Relaxed structures from a DFT study of B on In's site at the P core of the Lomer edge dislocation in InP (F-43m)

They can include metastable forms and reference structures, such as a clean host or a free molecule. Learned potentials proposed many of the starting structures, and made any amorphous part.

The defect in the dipole's cell (BIn279P280, charge +2), relaxed in r2SCAN:
560
Lattice="20.6708 -20.9767 -2.0937 20.6722 20.9767 2.0832 0 0 16.707" pbc="T T T"
In 20.693 -18.759 -0.007
P 22.852 -17.252 -0.006
P 18.717 -17.209 -0.005
In 21.262 -12.768 -0.006
In 25.399 -12.793 -0.006
In 17.208 -12.654 0.001
In 13.102 -12.506 -0.036
P 23.348 -11.255 -0.005
P 27.554 -11.334 -0.007
P 19.277 -11.202 -0.003
P 11.018 -11.118 -0.01
P 15.204 -11.142 -0.017
In 8.945 -6.926 0.001
In 13.096 -6.925 -0.002
In 17.191 -6.839 -0.002
In 21.207 -6.743 -0.004
In 25.369 -6.718 -0.006
In 29.585 -6.634 -0.008
In 33.799 -6.636 -0.009
P 11.02 -5.547 -0.002
P 6.932 -5.437 -0.001
P 15.11 -5.437 -0.002
P 19.125 -5.234 -0.004
P 23.237 -5.223 -0.005
P 27.424 -5.151 -0.01
P 35.969 -5.166 -0.009
P 31.69 -5.042 -0.006
In 9.651 -1.216 -0.002
In 12.388 -1.214 -0.001
In 1.55 -0.762 0.001
In 5.711 -0.834 0
In 16.328 -0.834 -0.005
In 20.481 -0.762 -0.007
In 24.674 -0.737 -0.006
In 38.673 -0.731 -0.009
In 34.353 -0.615 -0.035
P 29.391 -2.015 2.02
In 29.902 2.779 1.961
In 33.432 2.752 2.038
In 25.549 8.262 2.039
P 20.226 -20.204 2.083
In 23.121 -15.773 2.08
In 19.001 -15.743 2.083
P 25.281 -14.305 2.084
P 21.107 -14.242 2.084
P 17.106 -14.094 2.083
In 19.296 -9.759 2.086
In 23.37 -9.75 2.083
In 27.552 -9.78 2.081
In 11.021 -9.717 2.078
In 15.21 -9.731 2.069
P 8.918 -8.35 2.074
P 13.121 -8.347 2.074
P 17.255 -8.273 2.078
P 21.311 -8.221 2.084
P 25.455 -8.24 2.082
P 29.622 -8.189 2.082
In 11.021 -4.134 2.078
In 7.049 -4.015 2.08
In 14.993 -4.012 2.078
In 18.909 -3.77 2.082
In 23.025 -3.737 2.083
In 27.296 -3.603 2.055
In 36.113 -3.643 2.072
In 31.684 -3.469 2.069
P 9.07 -2.587 2.079
P 12.971 -2.586 2.079
P 5.246 -2.28 2.083
P 16.796 -2.278 2.079
P 20.884 -2.219 2.081
P 25.048 -2.199 2.081
P 38.338 -2.205 2.079
P 34.013 -2.086 2.065
In 8.503 2.036 2.072
In 13.538 2.037 2.071
In 4.204 2.195 2.083
In 17.835 2.195 2.081
In 22.01 2.216 2.086
In 26.095 2.249 2.09
In 37.27 2.25 2.078
P 11.021 3.225 2.083
P 6.456 3.624 2.086
P 15.585 3.624 2.084
P 19.856 3.724 2.085
P 23.983 3.765 2.086
P 27.795 4.073 2.07
P 35.551 4.058 2.073
P 31.68 4.484 2.074
In 8.946 8.032 2.083
In 13.105 8.03 2.082
In 17.327 8.177 2.082
In 21.47 8.196 2.077
In 29.585 8.5 2.072
P 11.025 9.622 2.085
P 15.17 9.637 2.084
P 19.383 9.709 2.082
P 23.476 9.735 2.064
P 27.489 9.855 2.073
In 25.522 14.141 2.081
In 17.354 14.246 2.084
In 21.512 14.225 2.081
P 19.481 15.749 2.082
P 23.587 15.745 2.082
P 11.02 -5.58 4.144
In 9.655 -1.163 4.104
In 12.385 -1.163 4.105
P 30.567 1.407 4.104
P 32.797 1.389 4.149
In 20.702 -18.758 4.169
P 18.728 -17.207 4.172
P 22.86 -17.249 4.17
In 21.265 -12.766 4.173
In 25.399 -12.791 4.171
In 17.205 -12.664 4.172
In 13.128 -12.465 4.173
P 23.35 -11.251 4.174
P 27.553 -11.331 4.172
P 19.274 -11.206 4.174
P 11.019 -11.11 4.172
P 15.228 -11.115 4.17
In 8.94 -6.958 4.165
In 13.101 -6.955 4.163
In 17.188 -6.858 4.171
In 21.208 -6.742 4.171
In 25.377 -6.706 4.163
In 29.587 -6.625 4.166
In 33.8 -6.63 4.165
P 6.935 -5.453 4.159
P 15.105 -5.45 4.157
P 19.117 -5.241 4.168
P 23.237 -5.221 4.171
P 35.97 -5.159 4.163
P 27.431 -5.13 4.151
P 31.692 -5.031 4.159
In 1.557 -0.764 4.173
In 5.702 -0.839 4.161
In 16.338 -0.84 4.158
In 20.483 -0.766 4.168
In 24.688 -0.731 4.17
In 38.696 -0.733 4.167
In 28.979 -0.627 4.16
In 34.408 -0.634 4.163
P 7.916 0.633 4.164
P 14.124 0.633 4.162
P 3.745 0.747 4.174
P 18.294 0.746 4.17
P 22.483 0.771 4.173
P 26.697 0.832 4.173
P 36.685 0.83 4.168
In 11.021 4.841 4.158
In 6.657 5.12 4.174
In 15.385 5.118 4.172
In 19.591 5.202 4.17
In 23.708 5.23 4.171
In 27.695 5.495 4.167
In 35.679 5.489 4.164
In 31.683 5.817 4.173
P 8.918 6.463 4.174
P 13.124 6.462 4.173
P 17.432 6.67 4.175
P 21.606 6.73 4.172
P 25.599 6.884 4.167
P 29.582 7.128 4.17
P 33.79 7.122 4.164
In 11.023 11.189 4.173
In 15.167 11.192 4.172
In 19.354 11.214 4.17
In 23.433 11.193 4.154
In 27.49 11.257 4.16
P 17.269 12.725 4.172
P 21.417 12.738 4.164
P 25.448 12.713 4.164
P 13.096 12.785 4.173
In 19.694 17.234 4.171
In 23.805 17.207 4.169
P 21.83 18.756 4.171
In 7.024 -4.049 6.243
In 15.018 -4.048 6.243
P 9.114 -2.643 6.157
P 12.928 -2.643 6.158
In 8.53 2.038 6.224
In 13.511 2.037 6.223
In 17.826 2.2 6.247
P 20.224 -20.201 6.259
In 23.123 -15.774 6.26
In 19.001 -15.743 6.261
P 25.282 -14.305 6.259
P 21.108 -14.244 6.26
P 17.106 -14.093 6.263
In 19.296 -9.757 6.26
In 27.553 -9.774 6.259
In 31.693 -9.782 6.258
In 11.021 -9.722 6.266
In 15.214 -9.735 6.271
In 23.377 -9.741 6.26
P 8.917 -8.353 6.258
P 13.123 -8.35 6.256
P 17.255 -8.269 6.267
P 21.311 -8.219 6.259
P 25.462 -8.225 6.259
P 29.623 -8.18 6.258
In 11.021 -4.251 6.261
In 18.907 -3.779 6.255
In 23.022 -3.737 6.258
In 36.121 -3.651 6.256
In 27.274 -3.641 6.258
In 31.694 -3.493 6.257
P 5.256 -2.28 6.255
P 16.785 -2.279 6.253
P 20.876 -2.223 6.256
P 25.045 -2.2 6.259
P 38.345 -2.207 6.254
P 29.372 -2.087 6.258
P 34.022 -2.099 6.257
In 4.214 2.201 6.25
In 22.006 2.217 6.258
In 26.095 2.249 6.259
In 37.283 2.251 6.255
In 29.911 2.748 6.257
In 33.459 2.749 6.258
P 11.02 3.239 6.254
P 6.474 3.617 6.268
P 15.567 3.616 6.266
P 19.849 3.726 6.259
P 23.98 3.767 6.26
P 27.806 4.065 6.258
P 35.568 4.062 6.257
P 31.685 4.462 6.258
In 8.945 8.035 6.262
In 13.097 8.034 6.261
In 17.315 8.183 6.262
In 21.451 8.204 6.261
In 25.503 8.315 6.258
In 29.578 8.519 6.257
P 11.021 9.627 6.264
P 15.161 9.643 6.263
P 19.367 9.717 6.262
P 23.437 9.77 6.26
P 27.478 9.867 6.255
In 25.517 14.124 6.257
In 17.354 14.248 6.259
In 21.517 14.213 6.259
P 19.488 15.742 6.259
P 23.591 15.739 6.256
P 22.856 -17.251 8.349
P 18.719 -17.209 8.349
In 21.264 -12.767 8.348
In 25.4 -12.791 8.347
In 17.207 -12.654 8.345
P 23.349 -11.252 8.345
P 27.555 -11.332 8.345
P 19.277 -11.202 8.348
In 8.921 -6.969 8.349
In 13.122 -6.967 8.349
In 17.194 -6.841 8.349
In 21.208 -6.743 8.348
In 29.587 -6.625 8.35
In 33.799 -6.629 8.35
P 11.021 -5.61 8.35
P 19.123 -5.231 8.349
P 23.237 -5.22 8.347
In 9.083 -1.531 8.348
In 12.958 -1.53 8.35
In 16.409 -0.839 8.349
In 20.496 -0.773 8.348
In 24.69 -0.732 8.348
In 38.694 -0.734 8.343
P 14.095 0.658 8.35
P 18.318 0.772 8.348
P 22.485 0.774 8.346
P 26.697 0.833 8.345
P 36.684 0.83 8.343
In 19.588 5.201 8.349
In 23.708 5.23 8.348
In 27.695 5.496 8.349
In 35.679 5.489 8.349
In 31.683 5.817 8.341
P 17.43 6.67 8.35
P 21.604 6.728 8.348
P 25.599 6.886 8.35
P 29.582 7.129 8.345
P 33.79 7.123 8.349
In 19.698 17.23 8.347
In 23.805 17.2 8.343
P 21.836 18.756 8.344
In 20.694 -18.759 8.351
In 13.103 -12.505 8.383
P 11.018 -11.115 8.359
P 15.203 -11.138 8.363
In 25.377 -6.706 8.354
P 6.941 -5.433 8.351
P 15.102 -5.433 8.35
P 35.969 -5.157 8.35
P 27.431 -5.13 8.365
P 31.692 -5.03 8.356
In 1.543 -0.77 8.352
In 5.632 -0.838 8.351
In 28.979 -0.627 8.357
In 34.408 -0.634 8.35
P 7.946 0.657 8.351
P 3.723 0.773 8.352
P 30.567 1.407 8.411
P 32.797 1.389 8.367
In 11.021 4.84 8.351
In 6.66 5.123 8.352
In 15.382 5.122 8.35
P 8.921 6.463 8.352
P 13.122 6.463 8.351
In 15.166 11.196 8.352
In 19.352 11.217 8.353
In 23.433 11.194 8.365
In 27.487 11.252 8.35
P 17.267 12.73 8.351
P 21.417 12.74 8.355
P 25.45 12.715 8.352
P 13.094 12.793 8.351
P 20.211 -20.204 10.437
In 23.12 -15.774 10.439
In 18.999 -15.745 10.438
P 25.281 -14.306 10.433
P 21.106 -14.244 10.436
P 17.117 -14.079 10.436
In 19.298 -9.756 10.436
In 27.553 -9.78 10.435
In 11.021 -9.707 10.439
In 15.222 -9.721 10.439
In 23.372 -9.75 10.435
P 8.918 -8.341 10.448
P 13.126 -8.342 10.446
P 17.262 -8.261 10.436
P 21.313 -8.219 10.436
P 25.456 -8.239 10.435
P 29.623 -8.189 10.434
In 11.022 -4.248 10.437
In 18.912 -3.773 10.442
In 23.025 -3.739 10.436
In 36.114 -3.643 10.441
In 31.684 -3.469 10.446
P 5.256 -2.277 10.447
P 16.788 -2.277 10.446
P 20.881 -2.218 10.443
P 25.046 -2.2 10.437
P 38.339 -2.203 10.433
P 34.013 -2.086 10.448
In 17.828 2.2 10.45
In 22.008 2.217 10.434
In 26.094 2.249 10.429
In 37.27 2.251 10.433
P 11.021 3.238 10.448
P 6.472 3.616 10.436
P 15.569 3.616 10.434
P 19.853 3.725 10.437
P 23.981 3.765 10.434
P 27.794 4.074 10.445
P 35.552 4.058 10.441
P 31.68 4.485 10.441
In 8.947 8.035 10.442
In 13.103 8.033 10.442
In 17.326 8.179 10.441
In 21.47 8.197 10.443
In 29.585 8.5 10.444
P 11.025 9.626 10.439
P 15.169 9.639 10.439
P 19.382 9.71 10.44
P 27.49 9.858 10.444
In 25.52 14.139 10.436
In 21.513 14.224 10.439
In 17.353 14.25 10.441
P 19.484 15.75 10.439
P 23.591 15.747 10.437
In 7.025 -4.045 10.457
In 15.019 -4.045 10.456
In 27.296 -3.603 10.462
P 9.115 -2.64 10.542
P 12.929 -2.64 10.543
P 29.39 -2.015 10.497
In 8.529 2.037 10.479
In 13.513 2.038 10.477
In 4.211 2.2 10.455
In 33.432 2.752 10.477
In 25.55 8.263 10.478
P 23.476 9.735 10.453
In 29.902 2.78 10.554
In 20.684 -18.759 12.527
P 22.847 -17.253 12.525
P 18.705 -17.211 12.525
In 21.264 -12.768 12.525
In 25.4 -12.793 12.523
In 17.211 -12.653 12.527
In 13.128 -12.462 12.528
P 23.349 -11.255 12.523
P 27.555 -11.334 12.523
P 19.28 -11.2 12.525
P 11.026 -11.096 12.53
P 15.227 -11.114 12.53
In 8.94 -6.945 12.538
In 13.103 -6.947 12.537
In 17.195 -6.846 12.528
In 21.208 -6.744 12.526
In 25.369 -6.718 12.523
In 29.585 -6.634 12.523
In 33.799 -6.636 12.523
P 6.934 -5.443 12.544
P 15.108 -5.444 12.543
P 19.123 -5.235 12.529
P 23.237 -5.222 12.525
P 27.423 -5.151 12.526
P 35.97 -5.166 12.522
P 31.691 -5.042 12.521
In 1.547 -0.761 12.534
In 5.699 -0.839 12.544
In 16.341 -0.837 12.542
In 20.485 -0.761 12.532
In 24.675 -0.737 12.526
In 38.672 -0.729 12.522
In 34.352 -0.615 12.549
P 7.915 0.633 12.54
P 14.127 0.633 12.537
P 3.74 0.746 12.532
P 18.3 0.747 12.526
P 22.489 0.771 12.52
P 26.675 0.823 12.509
P 36.65 0.833 12.521
In 11.027 4.84 12.545
In 6.658 5.118 12.53
In 15.399 5.116 12.53
In 19.62 5.195 12.533
In 23.757 5.219 12.534
In 35.696 5.509 12.511
P 8.921 6.461 12.529
P 13.134 6.459 12.529
P 17.453 6.663 12.526
P 21.643 6.717 12.529
P 29.597 7.122 12.54
In 11.024 11.189 12.529
In 15.169 11.191 12.528
In 19.356 11.215 12.527
In 23.431 11.203 12.526
In 27.491 11.263 12.528
P 17.271 12.725 12.527
P 21.415 12.745 12.527
P 25.45 12.72 12.523
P 13.097 12.785 12.528
In 19.694 17.236 12.528
In 23.804 17.204 12.528
P 21.834 18.758 12.527
P 11.022 -5.571 12.557
In 9.656 -1.162 12.596
In 12.386 -1.162 12.598
In 28.989 -0.504 12.597
P 32.702 1.418 12.59
In 27.813 5.373 12.622
In 31.651 5.739 12.587
P 25.703 6.805 12.566
P 33.751 7.072 12.562
P 30.471 1.655 12.881
P 20.213 -20.206 14.614
In 23.119 -15.776 14.612
In 18.999 -15.746 14.613
P 25.277 -14.303 14.612
P 21.105 -14.245 14.612
P 17.117 -14.08 14.617
In 19.298 -9.757 14.615
In 23.372 -9.752 14.613
In 27.552 -9.781 14.612
In 11.021 -9.702 14.62
In 15.219 -9.715 14.621
P 8.919 -8.337 14.626
P 13.125 -8.339 14.625
P 17.264 -8.263 14.618
P 21.314 -8.22 14.614
P 25.456 -8.24 14.612
P 29.623 -8.191 14.611
In 11.02 -4.131 14.627
In 7.049 -4.011 14.626
In 14.992 -4.012 14.625
In 18.908 -3.77 14.617
In 23.022 -3.74 14.614
In 36.116 -3.653 14.61
In 27.274 -3.633 14.612
In 31.675 -3.496 14.611
P 9.07 -2.583 14.623
P 12.971 -2.584 14.625
P 5.245 -2.278 14.623
P 16.796 -2.278 14.62
P 20.883 -2.22 14.615
P 25.043 -2.202 14.613
P 38.332 -2.204 14.609
P 29.368 -2.077 14.612
P 34.002 -2.117 14.61
In 8.504 2.036 14.632
In 13.557 2.038 14.63
In 4.2 2.194 14.623
In 17.88 2.198 14.618
In 22.115 2.223 14.615
In 26.286 2.255 14.613
In 37.25 2.251 14.609
B 30.11 2.829 14.609
In 33.473 2.796 14.611
P 11.029 3.224 14.619
P 6.455 3.623 14.618
P 15.613 3.62 14.616
P 19.923 3.715 14.614
P 24.132 3.754 14.613
P 28.311 3.766 14.61
P 35.565 4.098 14.61
P 31.46 4.239 14.611
In 8.947 8.032 14.619
In 13.106 8.03 14.618
In 17.329 8.177 14.614
In 21.472 8.196 14.613
In 25.532 8.287 14.613
In 29.589 8.528 14.612
P 11.027 9.621 14.616
P 15.172 9.637 14.615
P 19.384 9.709 14.613
P 23.465 9.751 14.612
P 27.485 9.869 14.615
In 25.518 14.134 14.614
In 17.355 14.246 14.615
In 21.513 14.225 14.615
P 19.483 15.749 14.616
P 23.589 15.745 14.616
P 30.472 1.654 16.341
In 28.989 -0.504 16.627
P 32.702 1.417 16.632
In 27.814 5.372 16.6
In 31.65 5.737 16.635
P 7.933 0.621 16.705
P 14.108 0.621 16.706
P 3.742 0.744 16.707
P 18.296 0.744 16.705
P 22.487 0.77 16.708
P 26.675 0.822 16.716
P 36.651 0.832 16.698
In 11.027 4.831 16.703
In 6.654 5.123 16.705
In 15.404 5.121 16.701
In 19.621 5.194 16.697
In 23.757 5.218 16.692
In 35.696 5.508 16.709
P 8.922 6.459 16.705
P 13.134 6.456 16.703
P 17.457 6.666 16.701
P 21.644 6.716 16.697
P 25.703 6.804 16.658
P 29.596 7.121 16.683
P 33.75 7.07 16.659
In 11.024 11.187 16.704
In 15.17 11.19 16.703
In 19.355 11.213 16.701
In 23.431 11.202 16.698
In 27.494 11.268 16.702
P 17.271 12.724 16.703
P 21.414 12.743 16.701
P 25.448 12.718 16.702
P 13.097 12.783 16.704
In 19.691 17.238 16.703
In 23.804 17.21 16.704
P 21.827 18.759 16.703
